Relaxed structures from a DFT study of the gas-phase protolysis SiBr4 + HCOOH → SiBr3OCHO + HBr

They can include metastable forms and fragments. Learned potentials proposed many of the starting structures.

A free molecule (3 Br, 1 C, 1 H, 2 O and 1 Si atoms, singlet), relaxed in ωB97X-D3(BJ):
8
pbc="F F F"
O 1.271 -1.303 -0.848
C 0.169 -1.026 -1.22
H -0.331 -1.452 -2.11
O -0.647 -0.136 -0.602
Si -0.211 0.697 0.767
Br -1.944 1.933 1.221
Br 0.175 -0.672 2.412
Br 1.517 1.959 0.38
